Crystal record: YIn6 (P4/nbm)

The starting structure is a guess, made by putting other elements into another crystal's structure, and relaxing or resizing it with learned potentials.

Method
The geometry is from r2SCAN (our DFT code, 500 eV cutoff) under symmetry constraints. Values from PBEsol (our DFT code) and the machine-learned potential PET-MAD-S 1.6 follow a separate relaxation.

Computing times, on virtual CPUs of a shared AMD EPYC server
Method | k-points | One run
r2SCAN (our DFT code) | 5×5×4 | 71 s on 1 CPU
r2SCAN (VASP) | 5×5×4 | not given
PBEsol (our DFT code) | 5×5×4 | 34 s on 1 CPU
r2SCAN (our DFT code, second run) | 5×5×4 | 33 s on 1 CPU
TASK (VASP) | 5×5×4 | not given
HSE06 (our DFT code) | 5×5×4 | 68 s on 8 CPUs
HISS (our DFT code) | 5×5×4 | 71 s on 8 CPUs
PET-MAD-S 1.6 | n/a | under 1 s on 1 CPU
One run is the wall time to compute the 14-atom cell from scratch, at fixed geometry with those k-points, plus any analysis of its bands, orbitals and charges, which differs between methods.

The density of states is a broadened average over interpolated bands, and can be 20% or more from the value at the Fermi level itself.

Structure
The crystal is tetragonal (P4/nbm). Its primitive cell in POSCAR format:
YIn6
1.0
6.6301 0 0
0 6.6301 0
0 0 8.398
Y In
2 12
Direct
0.5 0 0
0 0.5 0
0 0 0.1611
0.5 0.5 0.8389
0 0 0.8389
0.5 0.5 0.1611
0.8316 0.6684 0.351
0.6684 0.8316 0.649
0.3316 0.8316 0.351
0.1684 0.6684 0.649
0.1684 0.3316 0.351
0.3316 0.1684 0.649
0.6684 0.1684 0.351
0.8316 0.3316 0.649

Properties
Property | r2SCAN | PBEsol | PET-MAD-S 1.6
Formation energy (eV/atom) | −0.237 | −0.170 | −0.216
Volume per atom (Å³) | 26.37 | 25.61 | 26.30
Bulk modulus (GPa) | n/a | 54 | n/a
Density of states within 0.4 eV of E_F (states/eV per atom) | 0.25 | 0.28 | n/a
Shear modulus (GPa) | n/a | 21 | n/a
Debye temperature from elasticity (K) | n/a | 191 | n/a

It has no band gap in r2SCAN, and the states at the Fermi level are mainly In p and Y d. It has none in HSE06 or HISS either.

Stability
At 0 K, PBEsol finds no imaginary vibration at the zone centre, though PET-MAD-S 1.6 finds a vibration that is very soft or unstable.